Relaxed structures from a DFT study of B at the Σ9 (221)[1-10] symmetric tilt grain boundary in fcc Rh

They can include metastable forms and reference structures, such as a clean host or a free molecule. Learned potentials proposed many of the starting structures, and made any amorphous part.

A bicrystal and its third vector (BRh152), relaxed in r2SCAN:
153
Lattice="5.3749 8.0623 0.0094 -5.3749 8.0623 0.0094 0 0.0286 24.6539" pbc="T T T"
Rh 0.671 2.041 0.545
Rh -2.016 10.103 0.545
Rh 0.672 10.103 0.547
Rh 3.358 10.103 0.547
Rh -0.674 4.203 1.089
Rh 2.015 4.203 1.098
Rh -0.672 12.266 1.099
Rh 2.015 12.265 1.1
Rh -2.017 6.54 1.673
Rh 0.671 6.539 1.686
Rh 3.358 6.539 1.677
Rh 0.671 14.603 1.682
Rh -3.36 8.724 2.379
Rh -0.671 8.723 2.367
Rh 2.015 8.723 2.372
Rh 4.7 8.723 2.367
Rh 0.671 2.912 3.011
Rh -2.016 10.974 3.011
Rh 0.671 10.974 3.014
Rh 3.358 10.974 3.014
Rh -3.36 5.16 3.596
Rh -0.674 5.161 3.596
Rh 2.015 5.162 3.606
Rh -0.672 13.223 3.605
Rh -4.706 7.379 4.235
Rh -2.015 7.38 4.235
Rh 3.358 7.383 4.241
Rh 0.671 7.383 4.251
Rh -0.674 1.563 4.895
Rh -3.36 9.615 4.895
Rh -0.672 9.625 4.905
Rh 2.015 9.626 4.91
Rh -2.017 3.828 5.509
Rh 0.671 3.826 5.515
Rh -2.017 11.888 5.515
Rh 0.671 11.89 5.518
Rh -3.36 6.043 6.144
Rh -0.672 6.042 6.145
Rh 2.015 6.042 6.155
Rh -0.673 14.104 6.155
Rh -4.703 8.262 6.787
Rh -2.017 8.262 6.778
Rh 0.671 8.262 6.789
Rh 3.358 8.262 6.789
Rh -0.674 2.463 7.385
Rh -3.36 10.51 7.37
Rh -0.672 10.526 7.395
Rh 2.015 10.528 7.399
Rh -2.017 4.706 8.051
Rh 0.669 4.696 8.052
Rh -2.015 12.758 8.052
Rh 0.671 12.768 8.061
Rh -3.36 6.924 8.689
Rh -0.678 6.927 8.681
Rh 2.015 6.926 8.698
Rh -0.668 14.989 8.69
Rh 0.671 1.118 9.278
Rh -2.016 9.18 9.278
Rh 0.669 9.182 9.293
Rh 3.36 9.182 9.293
Rh -0.693 3.361 9.924
Rh 2.015 3.353 9.927
Rh -0.652 11.424 9.934
Rh 2.015 11.434 9.95
Rh -2.014 5.549 10.643
Rh 0.663 5.556 10.644
Rh 3.366 5.556 10.635
Rh 0.669 13.611 10.652
Rh -3.36 7.888 11.175
Rh -0.669 7.89 11.177
Rh 2.015 7.922 11.189
Rh 4.699 7.89 11.177
Rh 0.666 1.979 11.775
Rh -2.011 10.042 11.775
Rh 0.669 10.062 11.784
Rh 3.361 10.061 11.784
B 2.015 4.164 11.853
Rh -3.36 6.078 12.874
Rh -0.692 6.093 12.887
Rh 2.015 6.132 12.895
Rh -0.654 14.156 12.897
Rh -2.017 3.91 13.42
Rh 0.671 11.972 13.429
Rh 0.642 3.885 13.456
Rh -1.988 11.948 13.456
Rh -0.67 1.585 14.02
Rh -3.36 9.637 14.048
Rh -0.676 9.647 14.03
Rh 2.015 9.646 14.03
Rh -4.703 7.458 14.707
Rh -2.017 7.458 14.707
Rh 0.666 7.458 14.72
Rh 3.363 7.458 14.711
Rh -3.36 5.206 15.345
Rh -0.671 5.213 15.354
Rh 2.015 5.213 15.382
Rh -0.674 13.275 15.364
Rh 0.675 2.959 15.971
Rh -2.02 11.022 15.971
Rh 0.67 11.023 15.951
Rh 3.359 11.023 15.951
Rh -3.36 8.797 16.609
Rh -0.675 8.8 16.599
Rh 2.015 8.802 16.597
Rh 4.704 8.8 16.599
Rh -2.02 6.558 17.249
Rh 3.361 6.557 17.246
Rh 0.669 6.557 17.256
Rh 0.675 14.62 17.259
Rh -0.674 4.294 17.86
Rh 2.015 4.293 17.875
Rh -0.671 12.356 17.87
Rh 2.015 12.357 17.865
Rh 0.671 2.076 18.509
Rh -2.017 10.138 18.509
Rh 0.671 10.14 18.499
Rh 3.358 10.14 18.499
Rh -3.36 7.92 19.127
Rh -0.672 7.921 19.126
Rh 2.015 7.921 19.133
Rh 4.702 7.921 19.126
Rh -2.017 5.659 19.738
Rh 0.671 5.66 19.748
Rh 3.359 5.66 19.738
Rh 0.671 13.721 19.748
Rh -0.673 3.418 20.396
Rh 2.015 3.417 20.409
Rh -0.672 11.48 20.406
Rh 2.015 11.48 20.405
Rh 0.67 1.196 21.048
Rh -2.016 9.258 21.048
Rh 0.671 9.258 21.044
Rh 3.358 9.258 21.044
Rh -3.36 7.006 21.631
Rh -0.673 7.007 21.629
Rh 2.015 7.006 21.637
Rh -0.672 15.069 21.638
Rh -2.017 4.757 22.276
Rh 0.671 4.757 22.286
Rh -2.016 12.819 22.286
Rh 0.671 12.819 22.285
Rh -0.674 2.575 22.964
Rh -3.36 10.636 22.983
Rh -0.672 10.637 22.974
Rh 2.015 10.637 22.972
Rh -2.016 8.296 23.548
Rh 0.671 8.297 23.546
Rh 3.358 8.297 23.546
Rh -4.705 8.296 23.558
Rh -3.36 6.136 24.099
Rh -0.672 6.137 24.099
Rh 2.014 6.138 24.109
Rh -0.674 14.199 24.108
